Relaxed surfaces of TaW4Nb4 (I4/mmm)

Miller indices refer to the conventional cell with roughly a = 3.2 Å, c = 29.1 Å. A slab's termination, or an adsorbate's site, needn't be the most stable one. Unless it was free, the lattice is the bulk crystal's, which may come from another functional.

A (109) slab (20 Nb, 5 Ta and 20 W atoms), relaxed in r2SCAN:
45
Lattice="3.2315 0 0 -1.6158 20.5953 0 0 0 24.1253" pbc="T T F"
Nb 0 4.504 7.451
Nb 1.617 7.001 7.494
Nb 1.616 11.491 7.506
Nb 1.616 20.573 7.518
W 1.618 2.305 7.584
W 0 9.208 7.564
W -0.001 13.755 7.566
Ta 1.616 16.017 7.553
W 0.001 18.293 7.582
W 0 6.917 9.724
Nb 0.001 2.285 9.75
Nb 1.616 4.639 9.75
Nb 1.616 9.202 9.774
W 0 11.478 9.759
Ta 1.616 13.747 9.792
W 0 16.023 9.789
Nb 1.616 18.3 9.785
W 0 20.588 9.753
W 0 4.627 12.036
Nb 1.616 6.911 12.038
Nb 1.616 20.578 12.033
Nb 1.616 2.359 12.092
W 0 9.189 12.051
Ta 1.616 11.468 12.063
W 0 13.747 12.074
Nb 1.616 16.026 12.087
W 0 18.31 12.09
Nb 1.616 4.637 14.34
W 0 6.914 14.336
Ta 1.616 9.19 14.333
Nb 1.615 0.056 14.375
W 0 2.349 14.372
W 0 11.459 14.366
Nb 1.616 13.735 14.351
W 0 16.02 14.401
Nb 1.616 18.297 14.375
W -0.002 0.037 16.541
W -0.001 4.644 16.543
Nb 1.616 2.364 16.607
Ta 1.616 6.92 16.572
W 0.001 9.182 16.559
Nb 1.615 11.445 16.619
W 0 13.729 16.561
Nb 1.615 15.936 16.631
Nb 0 18.433 16.675

A (110) slab (20 Nb, 5 Ta and 20 W atoms), relaxed in r2SCAN:
45
Lattice="4.5701 0 0 -2.285 14.5842 0 0 0 24.0402" pbc="T T F"
Ta 0 0 7.516
W 2.285 1.593 7.524
Nb 0 3.19 7.469
W 2.285 4.821 7.541
Nb 0 6.374 7.452
Nb 2.285 8.211 7.452
W 0 9.763 7.541
Nb 2.285 11.395 7.469
W 0 12.991 7.524
W 0 1.617 9.729
Nb 2.285 3.221 9.736
W 0 4.851 9.71
Nb 2.285 6.444 9.709
Nb 0 8.14 9.709
W 2.285 9.733 9.71
Nb 0 11.363 9.736
W 2.285 12.967 9.729
Ta 2.285 0 9.752
Ta 0 0 12.02
W 2.285 1.619 12.02
Nb 0 3.23 12.02
W 2.285 4.861 12.02
Nb 0 6.431 12.02
Nb 2.285 8.153 12.02
W 0 9.723 12.02
Nb 2.285 11.354 12.02
W 0 12.965 12.02
Ta 2.285 0 14.288
W 0 1.617 14.311
Nb 2.285 3.221 14.304
W 0 4.851 14.33
Nb 2.285 6.444 14.331
Nb 0 8.14 14.331
W 2.285 9.733 14.33
Nb 0 11.363 14.304
W 2.285 12.967 14.311
Ta 0 0 16.524
W 2.285 1.593 16.517
W 2.285 4.821 16.499
W 0 9.763 16.499
W 0 12.991 16.517
Nb 0 3.19 16.571
Nb 0 6.374 16.588
Nb 2.285 8.211 16.588
Nb 2.285 11.395 16.571

A (001) slab (4 Nb, 1 Ta and 4 W atoms), relaxed in r2SCAN:
9
Lattice="3.2315 0 0 0 3.2315 0 0 0 27.7619" pbc="T T F"
Nb 0 0 7.56
W 1.616 1.616 9.001
Nb 0 0 10.668
W 1.616 1.616 12.275
Ta 0 0 13.881
W 1.616 1.616 15.487
Nb 0 0 17.094
W 1.616 1.616 18.761
Nb 0 0 20.202

A (219) slab (32 Nb, 8 Ta and 32 W atoms), relaxed in r2SCAN:
72
Lattice="7.2259 0 0 -2.1678 15.9685 0 0 0 24.1808" pbc="T T F"
Nb 4.978 10.116 7.536
Ta 1.337 1.1 7.627
Nb 5.69 4.634 7.579
Nb 2.802 8.074 7.564
Nb 2.095 13.555 7.592
W 3.517 2.84 7.685
W 0.631 6.37 7.695
W -0.055 11.773 7.697
W 4.254 15.31 7.706
Nb -0.013 8.809 8.72
Nb 2.192 10.662 8.729
W 3.615 0.005 8.762
Ta 5.784 1.765 8.81
W 0.724 3.522 8.767
Nb 2.883 5.272 8.789
W 5.04 7.061 8.76
W 4.334 12.425 8.771
Nb -0.719 14.199 8.789
W 0.722 0.577 10.112
Ta 2.883 2.339 10.134
W 5.055 4.116 10.083
Nb -0.016 5.877 10.114
W 2.152 7.662 10.057
Nb 4.324 9.396 10.075
Nb -0.725 11.254 10.077
W 1.452 13.01 10.09
Nb 3.609 14.78 10.126
W 5.058 1.169 11.443
Ta -0.004 2.94 11.446
W 2.166 4.712 11.424
Nb 4.324 6.469 11.431
W -0.727 8.256 11.398
Nb 3.603 11.853 11.434
Nb 1.431 9.984 11.451
W -1.448 13.595 11.462
Nb 0.724 15.371 11.45
Ta 4.34 3.534 12.735
W 6.504 5.305 12.738
Nb 1.443 7.072 12.731
W 3.616 8.848 12.719
Nb -1.436 10.59 12.747
Nb 0.737 12.458 12.73
Nb 0.011 0.005 12.75
W 2.169 1.763 12.757
W 2.895 14.186 12.783
Ta 1.452 4.135 14.046
Nb 4.352 0.598 14.067
W 6.507 2.358 14.098
W 3.613 5.898 14.069
Nb 5.785 7.663 14.055
W 0.716 9.433 14.091
Nb 2.893 11.189 14.104
Nb 5.07 13.047 14.106
W 0.016 14.781 14.124
Nb 1.452 1.203 15.392
W 3.612 2.952 15.414
Ta 5.778 4.709 15.371
W 0.72 6.469 15.419
Nb 2.887 8.243 15.391
W 5.06 10.018 15.41
W 4.354 15.382 15.421
Nb -0.024 11.781 15.452
Nb 2.18 13.634 15.46
W 3.704 0.105 16.486
W 0.819 3.634 16.496
W 5.14 7.133 16.475
W 2.223 10.669 16.484
Nb 5.871 1.841 16.602
Ta 2.999 5.375 16.554
Nb 0.073 8.888 16.589
Nb 4.416 12.326 16.645
Nb -0.634 14.369 16.617

A (1 0 13) slab (24 Nb, 6 Ta and 24 W atoms), relaxed in r2SCAN:
54
Lattice="3.2315 0 0 -1.6158 25.5716 0 0 0 27.308" pbc="T T F"
Nb 0 13.398 7.51
W 1.616 15.403 7.953
Nb 0 17.644 8.38
W 1.616 19.802 8.867
Nb 0 10.471 9.268
Ta 0 21.975 9.274
W 1.616 12.693 9.585
W 1.616 24.156 9.685
Nb 1.616 0.757 9.936
Nb 0 14.932 10.15
W 0 2.982 10.345
Nb 1.616 5.164 10.489
W 1.616 17.166 10.581
Nb 0 7.541 10.886
Ta 0 19.365 11.073
W 1.616 9.876 11.269
W 1.616 21.585 11.505
Nb 0 12.17 11.815
Nb 0 23.786 11.904
W 0 0.431 12.198
W 1.616 14.431 12.325
Nb 1.616 2.664 12.493
Nb 0 4.971 12.804
Ta 0 16.681 12.818
W 1.616 7.195 13.083
W 1.616 18.931 13.3
Nb 0 9.445 13.527
Nb 0 21.172 13.781
W 1.616 11.686 14.008
W 1.616 23.422 14.225
Nb 1.616 0.074 14.504
Ta 0 13.936 14.49
Nb 0 2.381 14.815
W 1.616 16.185 14.983
W 1.616 4.614 15.11
Nb 0 6.831 15.404
Nb 0 18.447 15.493
W 1.616 9.032 15.803
W 1.616 20.74 16.039
Ta 0 11.251 16.235
Nb 0 23.075 16.422
W 1.616 13.45 16.727
Nb 1.616 25.453 16.819
W 1.616 2.063 16.963
Nb 0 15.684 17.158
Nb 0 4.288 17.372
W 1.616 6.46 17.623
W 1.616 17.924 17.723
Ta 0 8.642 18.034
Nb 0 20.145 18.04
W 1.616 10.815 18.441
Nb 0 12.972 18.928
W 1.616 15.214 19.355
Nb 0 17.219 19.798

A (1 0 11) slab (20 Nb, 5 Ta and 20 W atoms), relaxed in r2SCAN:
45
Lattice="3.2315 0 0 -1.6158 22.9912 0 0 0 24.843" pbc="T T F"
Nb 0 14.712 7.496
W 1.616 16.815 7.722
Nb 0 19.094 7.916
W 1.616 21.305 8.234
Ta 1.616 0.535 8.481
W 0 2.759 8.739
Nb 1.616 4.964 8.851
W 0 7.239 9.108
Nb 1.616 9.439 9.108
Nb 0 11.856 9.342
W 1.616 14.236 9.566
Nb 0 16.537 9.923
W 1.616 18.803 10.16
Ta 0 21.042 10.456
W 0 0.311 10.723
Nb 1.616 2.552 10.965
W 0 4.799 11.111
Nb 1.616 7.066 11.255
Nb 0 9.407 11.416
W 1.616 11.664 11.54
Nb 0 13.948 11.836
W 1.616 16.226 12.142
Ta 0 18.503 12.421
W 1.616 20.779 12.701
Nb 1.616 0.066 13.007
W 0 2.35 13.303
Nb 1.616 4.607 13.427
Nb 0 6.948 13.588
W 1.616 9.216 13.732
Nb 0 11.462 13.878
W 1.616 13.703 14.119
Ta 0 15.963 14.387
W 1.616 18.202 14.683
Nb 0 20.468 14.92
W 1.616 22.769 15.277
Nb 1.616 2.158 15.501
Nb 0 4.575 15.735
W 1.616 6.775 15.735
Nb 0 9.05 15.992
W 1.616 11.256 16.104
Ta 0 13.479 16.362
W 1.616 15.701 16.609
Nb 0 17.911 16.927
W 1.616 20.19 17.121
Nb 0 22.294 17.347

A (103) slab (16 Nb, 4 Ta and 16 W atoms), relaxed in r2SCAN:
36
Lattice="3.2315 0 0 -1.6158 15.3686 0 0 0 26.1763" pbc="T T F"
Nb 0 5.967 7.515
W 1.616 1.014 7.708
Nb 1.616 11.163 7.654
W 1.615 4.191 8.461
W 0 9.271 8.535
Ta 1.616 14.399 8.497
Nb 0 2.059 9.487
Nb 1.616 7.215 9.458
W 0 12.276 9.479
Nb 0 5.114 10.501
W 0 15.366 10.518
Nb 1.616 10.262 10.586
W 1.616 3.094 11.563
W 0 8.221 11.566
Ta 1.616 13.319 11.562
Nb 0 1.03 12.546
Nb 1.616 6.219 12.581
W 0 11.292 12.599
Nb 0 4.054 13.595
Nb 1.616 9.243 13.63
W 0 14.349 13.577
W 1.616 2.051 14.61
W 0 7.178 14.613
Ta 1.616 12.322 14.614
Nb 0 0.011 15.59
Nb 1.616 5.158 15.675
W 0 10.275 15.659
Nb 0 3.058 16.719
Nb 1.616 8.213 16.69
W 0 13.365 16.697
W 1.616 1.001 17.642
W 0 6.081 17.716
Ta 1.616 11.242 17.679
W 0 9.259 18.468
Nb 1.616 14.478 18.523
Nb 1.616 4.306 18.661

A (111) slab (36 Nb, 9 Ta and 36 W atoms), relaxed in r2SCAN:
81
Lattice="4.5701 0 0 -2.285 29.2578 0 0 0 25.0168" pbc="T T F"
Nb 0 23.011 7.485
W 2.286 24.512 7.625
Nb 0 26.054 7.696
W 2.285 27.65 7.878
Ta 0 29.186 8.029
W 0 1.49 8.188
Nb 2.285 3.072 8.285
W 0 4.669 8.512
Nb 2.285 6.211 8.555
Nb 0 7.989 8.691
W 2.285 9.526 8.89
Nb 0 11.141 8.915
W 2.285 12.72 9.062
Ta 0 14.314 9.156
W 2.286 15.909 9.253
Nb 0.001 17.505 9.296
W 2.286 19.128 9.453
Nb 0.001 20.698 9.464
Nb 2.286 22.464 9.512
W 0 24.108 9.766
Nb 2.285 25.737 9.937
W 0 27.346 10.083
Ta 2.285 28.95 10.261
W 2.285 1.306 10.395
Nb 0 2.898 10.559
W 2.285 4.516 10.69
Nb 0 6.092 10.828
Nb 2.285 7.768 10.958
W 0 9.344 11.063
Nb 2.285 10.969 11.175
W 0 12.563 11.262
Ta 2.285 14.171 11.369
W 0 15.781 11.455
Nb 2.285 17.384 11.551
W 0.001 19.007 11.636
Nb 2.286 20.588 11.737
Nb 0 22.287 11.877
W 2.285 23.857 12.021
Nb 0 25.502 12.195
W 2.285 27.109 12.353
Ta 0 28.722 12.508
W 0 1.078 12.664
Nb 2.285 2.685 12.822
W 0 4.33 12.996
Nb 2.285 5.9 13.139
Nb -0.001 7.599 13.28
W 2.285 9.18 13.381
Nb 0 10.803 13.466
W 2.285 12.406 13.562
Ta 0 14.016 13.648
W 2.285 15.624 13.755
Nb 0 17.218 13.842
W 2.285 18.843 13.954
Nb 0 20.419 14.059
Nb 2.285 22.095 14.189
W 0 23.671 14.327
Nb 2.285 25.289 14.458
W 0 26.881 14.622
Ta 2.285 28.494 14.755
W 2.285 0.841 14.933
Nb 0 2.45 15.08
W 2.285 4.079 15.251
Nb -0.001 5.723 15.505
Nb 2.284 7.489 15.552
W -0.001 9.059 15.564
Nb 2.284 10.682 15.721
W -0.001 12.278 15.763
Ta 2.285 13.873 15.861
W 0 15.467 15.955
Nb 2.285 17.046 16.102
W 0 18.661 16.127
Nb 2.285 20.198 16.326
Nb 0 21.976 16.462
W 2.285 23.518 16.504
Nb 0 25.115 16.732
W 2.285 26.697 16.829
Ta 0 28.259 16.988
W 0 0.537 17.139
Nb 2.285 2.133 17.32
W 0 3.675 17.392
Nb 2.285 5.176 17.531

A (310) slab (44 Nb, 11 Ta and 44 W atoms), relaxed in r2SCAN:
99
Lattice="10.219 0 0 5.1095 14.5842 0 0 0 25.119" pbc="T T F"
Ta 0.045 0 7.631
Nb 10.337 3.206 7.575
Nb 10.28 6.369 7.597
Nb 5.17 8.215 7.597
Nb 5.227 11.378 7.575
W 4.882 1.442 7.658
W 5.15 4.792 7.692
W 10.26 9.793 7.692
W 9.991 13.142 7.658
W 2.036 1.599 8.448
Nb 7.053 3.184 8.409
Nb 7.083 6.37 8.406
Nb 12.193 8.215 8.406
Nb 12.162 11.4 8.409
W 7.146 12.986 8.448
Ta 7.044 0 8.482
W 1.964 4.829 8.483
W 7.074 9.755 8.483
W 9.204 1.614 9.432
W 9.196 4.824 9.435
Nb 4.085 6.446 9.444
Nb 9.195 8.139 9.444
W 4.087 9.76 9.435
W 14.313 12.97 9.432
Nb 4.064 3.224 9.514
Nb 9.173 11.36 9.514
Ta 4.04 0 9.615
Ta 1.006 0 10.541
W 6.125 1.62 10.49
Nb 11.226 3.222 10.54
W 6.133 4.859 10.504
Nb 11.22 6.435 10.502
Nb 6.111 8.15 10.502
W 11.243 9.725 10.504
Nb 6.117 11.362 10.54
W 11.234 12.964 10.49
Ta 8.173 0 11.515
Nb 8.17 3.218 11.51
Nb 8.159 6.424 11.528
Nb 3.05 8.161 11.528
Nb 13.28 11.366 11.51
W 3.039 1.631 11.588
W 3.051 4.865 11.552
W 8.16 9.719 11.552
W 8.149 12.954 11.588
Ta 5.11 0 12.56
W 10.219 1.616 12.56
Nb 5.11 3.235 12.56
W 10.219 4.84 12.56
Nb 5.11 6.449 12.56
Nb 10.219 8.135 12.56
W 5.11 9.744 12.56
Nb 10.219 11.349 12.56
W 5.11 12.968 12.56
W 7.18 1.631 13.531
W 12.289 12.954 13.531
Ta 2.046 0 13.604
Nb 2.049 3.218 13.609
W 7.168 4.865 13.568
Nb 12.279 6.424 13.591
Nb 7.169 8.161 13.591
W 12.278 9.719 13.568
Nb 7.158 11.366 13.609
Ta 9.214 0 14.578
W 4.095 1.62 14.629
Nb 9.212 3.222 14.579
W 4.086 4.859 14.615
Nb 9.218 6.435 14.617
Nb 4.108 8.15 14.617
W 9.196 9.725 14.615
Nb 4.102 11.362 14.579
W 9.204 12.964 14.629
Ta 6.179 0 15.504
Nb 6.155 3.224 15.605
Nb 11.265 11.36 15.605
W 1.015 1.614 15.687
W 11.242 4.824 15.684
Nb 6.134 6.446 15.675
Nb 11.243 8.139 15.675
W 6.132 9.76 15.684
W 6.125 12.97 15.687
Ta 3.175 0 16.637
W 8.255 4.829 16.636
W 13.364 9.755 16.636
W 8.183 1.599 16.671
Nb 3.166 3.184 16.71
Nb 3.136 6.37 16.713
Nb 8.245 8.215 16.713
Nb 8.276 11.4 16.71
W 13.292 12.986 16.671
W 5.069 4.792 17.427
W 10.178 9.793 17.427
Ta 10.174 0 17.488
W 5.337 1.442 17.461
Nb 10.101 3.206 17.544
Nb 10.158 6.369 17.522
Nb 5.049 8.215 17.522
Nb 4.992 11.378 17.544
W 10.447 13.142 17.461

A (217) slab (32 Nb, 8 Ta and 32 W atoms), relaxed in r2SCAN with the first 27 atoms held:
72
Lattice="7.2259 0 0 0.7226 15.4364 0 0 0 25.6686" pbc="T T F"
Nb 2.89 7.97 10.804
Nb 5.058 9.834 10.923
W 7.226 11.569 11.086
Nb 2.168 13.341 11.236
W 4.336 15.098 11.392
Ta 5.781 1.421 11.546
W 0.723 3.18 11.701
Nb 2.89 4.937 11.856
W 5.058 6.709 12.007
Nb 7.226 8.444 12.17
Nb 2.168 10.308 12.288
W 4.336 12.042 12.451
Nb 6.503 13.814 12.602
W 0.723 0.135 12.757
Ta 2.89 1.894 12.912
W 5.058 3.654 13.066
Nb 7.226 5.411 13.222
W 2.168 7.183 13.372
Nb 4.336 8.917 13.535
Nb 6.503 10.781 13.653
W 1.445 12.516 13.817
Nb 3.613 14.288 13.967
W 5.058 0.608 14.122
Ta 7.226 2.368 14.277
W 2.168 4.127 14.432
Nb 4.336 5.884 14.587
W 6.503 7.656 14.737
Ta 0.771 15.43 7.693
W 2.149 1.663 7.815
Nb 4.273 3.428 7.879
W 6.429 5.176 8.135
Nb 1.374 6.893 8.171
Nb 3.547 8.892 8.302
W 5.71 10.537 8.572
Nb 0.665 12.348 8.599
W 2.809 14.144 8.694
Ta 4.326 0.444 8.846
W 6.531 2.225 8.953
Nb 1.46 3.997 9.122
W 3.606 5.772 9.261
Nb 5.778 7.506 9.374
Nb 0.743 9.365 9.535
W 2.875 11.103 9.701
Nb 5.014 12.864 9.814
W 7.228 14.619 10.026
Ta 1.463 0.953 10.221
W 3.631 2.713 10.324
Nb 5.778 4.464 10.499
W 0.718 6.246 10.614
Nb 1.451 9.405 14.911
Nb 3.615 11.26 15.06
W 5.785 12.99 15.223
Nb 0.724 14.764 15.307
W 2.147 1.09 15.499
Ta 4.342 2.845 15.576
W 6.513 4.599 15.843
Nb 1.458 6.358 15.979
W 3.623 8.107 16.126
Nb 5.753 9.877 16.3
Nb 0.726 11.734 16.461
W 2.885 13.468 16.57
Nb 5.042 15.265 16.695
W 6.473 1.599 16.884
Ta 1.492 3.341 16.954
W 3.713 5.046 17.019
Nb 5.85 6.884 17.2
W 0.776 8.696 17.246
Nb 2.947 10.332 17.533
Nb 5.142 12.364 17.67
W 7.308 14.102 17.681
Nb 1.468 0.374 17.942
W 3.676 2.178 17.922

A (327) slab (48 Nb, 12 Ta and 48 W atoms), relaxed in r2SCAN:
108
Lattice="11.6515 0 0 4.0332 14.9177 0 0 0 25.3388" pbc="T T F"
Nb 11.55 6.276 7.623
Nb 7.128 3.066 7.827
W 9.361 4.783 7.823
W 4.902 1.415 8.017
Ta 6.729 14.633 8.056
Nb 13.886 11.298 8.186
W 4.48 12.999 8.181
Nb 9.441 7.916 8.272
Nb 7.126 6.146 8.357
W 11.661 9.557 8.369
Nb 2.689 2.822 8.537
W 4.943 4.479 8.523
W 0.486 1.134 8.684
Ta 13.911 14.391 8.775
Nb 9.46 11.054 8.9
W 11.707 12.702 8.869
Nb 4.98 7.748 9.04
Nb 2.742 5.911 9.113
W 7.256 9.339 9.076
W 12.086 4.272 9.269
Nb 9.856 2.566 9.381
W 7.599 0.905 9.474
Ta 9.417 14.147 9.607
W 7.173 12.467 9.671
W 2.735 9.153 9.839
Nb 4.964 10.815 9.765
Nb 12.123 7.479 9.967
Nb 9.841 5.735 10.126
W 7.578 4.081 10.21
Nb 5.347 2.398 10.339
W 3.119 0.737 10.417
Ta 4.923 13.985 10.528
W 14.338 12.306 10.578
Nb 12.108 10.647 10.702
W 9.872 8.968 10.76
Nb 7.605 7.323 10.888
Nb 5.353 5.561 10.966
W 3.11 3.913 11.056
Nb 0.882 2.227 11.157
W 10.293 0.552 11.252
W 9.861 12.118 11.427
Ta 12.095 13.802 11.352
Nb 7.636 10.461 11.536
W 5.396 8.768 11.596
Nb 3.175 7.141 11.704
Nb 12.581 5.363 11.815
W 10.317 3.7 11.947
Nb 8.067 2.028 12.043
W 5.828 0.354 12.138
Ta 7.632 13.596 12.233
W 5.395 11.914 12.306
Nb 3.169 10.255 12.405
W 12.581 8.562 12.495
Nb 10.321 6.94 12.625
Nb 8.053 5.151 12.714
W 5.792 3.529 12.844
Nb 3.553 1.836 12.934
W 1.327 0.176 13.033
Ta 14.774 13.412 13.106
W 12.545 11.737 13.201
Nb 10.307 10.063 13.296
W 8.056 8.391 13.391
Nb 5.792 6.728 13.524
Nb 3.547 4.95 13.635
W 1.326 3.323 13.743
Nb 10.738 1.63 13.803
W 12.546 14.891 13.912
Ta 10.312 13.206 13.987
W 8.08 11.539 14.087
Nb 5.84 9.864 14.182
W 3.612 8.178 14.282
Nb 13.021 6.53 14.373
Nb 10.768 4.767 14.45
Nb 6.265 1.443 14.637
W 8.501 3.122 14.578
Ta 5.832 13.023 14.811
W 8.069 14.702 14.761
W 3.603 11.354 14.922
Nb 13.026 9.693 14.999
W 10.795 8.01 15.129
Nb 8.532 6.356 15.213
Nb 6.251 4.612 15.371
W 3.987 2.938 15.5
Nb 1.758 1.276 15.574
Ta 12.989 12.861 15.732
W 15.233 14.541 15.668
W 10.775 11.185 15.864
Nb 8.517 9.524 15.957
W 6.288 7.818 16.07
Nb 3.98 6.18 16.226
W 11.117 2.751 16.262
Nb 1.742 4.343 16.299
Nb 8.913 1.037 16.439
W 10.7 14.307 16.47
Ta 8.496 12.617 16.564
W 6.236 10.957 16.655
W 13.43 7.611 16.816
Nb 4.033 9.269 16.802
W 6.712 2.534 16.97
Nb 11.247 5.945 16.981
Nb 8.932 4.175 17.067
Nb 4.487 0.793 17.153
W 6.276 14.009 17.157
W 13.472 10.676 17.322
Ta 4.026 12.375 17.283
W 9.013 7.307 17.515
Nb 11.246 9.025 17.512
Nb 6.823 5.814 17.716

A (327) slab (48 Nb, 12 Ta and 48 W atoms), relaxed in r2SCAN with the first 40 atoms held:
108
Lattice="11.6515 0 0 4.0332 14.9177 0 0 0 25.3155" pbc="T T F"
Nb 9.859 2.583 10.756
W 7.618 0.916 10.856
Ta 9.411 14.164 10.955
W 7.17 12.494 11.054
Nb 4.929 10.827 11.154
W 2.689 9.144 11.25
Nb 9.859 5.722 11.431
Nb 12.1 7.5 11.355
W 7.618 4.078 11.536
Nb 5.378 2.395 11.632
W 3.137 0.727 11.732
Ta 4.929 13.975 11.831
W 14.34 12.306 11.93
Nb 12.1 10.638 12.03
W 9.859 8.956 12.127
Nb 7.618 7.311 12.231
Nb 5.378 5.533 12.307
W 3.137 3.889 12.412
Nb 0.896 2.206 12.508
W 10.307 0.539 12.608
Ta 12.1 13.787 12.707
W 9.859 12.117 12.807
Nb 7.618 10.45 12.906
W 5.378 8.767 13.003
Nb 3.137 7.123 13.108
Nb 12.548 5.345 13.183
W 10.307 3.701 13.288
Nb 8.066 2.018 13.385
W 5.826 0.35 13.484
Ta 7.618 13.598 13.584
W 5.378 11.929 13.683
Nb 3.137 10.261 13.783
W 12.548 8.579 13.879
Nb 10.307 6.934 13.984
Nb 8.066 5.156 14.06
W 5.826 3.512 14.164
Nb 3.585 1.83 14.261
W 1.344 0.162 14.361
Ta 14.788 13.41 14.46
W 12.548 11.74 14.559
Ta 11.552 0.007 7.683
Nb 11.173 11.662 7.81
W 13.422 13.352 7.778
Nb 6.74 8.415 7.987
W 8.936 10.025 7.999
Nb 4.44 6.516 8.077
Nb 11.631 3.19 8.243
W 9.436 1.475 8.309
W 2.199 4.965 8.274
Ta 11.197 14.75 8.405
Nb 6.741 11.464 8.532
W 8.988 13.098 8.492
Nb 2.274 8.085 8.689
W 4.544 9.728 8.699
Nb 11.655 6.287 8.775
Nb 7.187 2.954 8.99
W 9.473 4.599 8.954
W 4.985 1.299 9.121
Ta 6.778 14.558 9.227
W 4.472 12.868 9.281
Nb 13.907 11.163 9.38
Nb 9.43 7.853 9.544
W 11.665 9.488 9.479
Nb 7.189 6.04 9.627
Nb 2.731 2.75 9.817
W 4.931 4.425 9.755
W 0.457 1.093 9.969
Ta 13.878 14.334 10.133
W 11.633 12.658 10.192
Nb 9.4 11.007 10.318
W 7.169 9.327 10.384
Nb 4.927 7.669 10.478
Nb 2.677 5.921 10.587
W 12.095 4.268 10.665
Nb 10.308 10.08 14.633
W 8.078 8.405 14.749
Nb 5.842 6.74 14.829
Nb 3.59 4.99 14.937
W 1.35 3.325 15.033
Nb 10.768 1.651 15.092
W 12.553 14.913 15.227
Ta 10.297 13.236 15.271
W 8.05 11.582 15.482
Nb 5.806 9.925 15.574
W 3.583 8.232 15.66
Nb 12.975 6.6 15.788
W 8.504 3.164 15.936
Nb 10.736 4.803 15.878
Nb 6.246 1.461 16.032
W 8.077 14.68 16.148
Ta 5.785 13.023 16.185
W 3.531 11.363 16.283
W 10.697 8.064 16.449
Nb 12.974 9.7 16.429
Nb 8.509 6.367 16.642
W 3.977 2.913 16.707
Nb 6.241 4.553 16.724
Nb 1.792 1.184 16.863
W 15.209 14.486 16.914
W 10.739 11.21 16.999
Ta 12.976 12.834 16.995
W 6.315 7.697 17.134
Nb 8.542 9.453 17.146
Nb 4.079 6.139 17.331
W 11.232 2.619 17.414
Nb 1.775 4.23 17.428
Nb 8.97 0.998 17.607
W 10.746 14.177 17.577
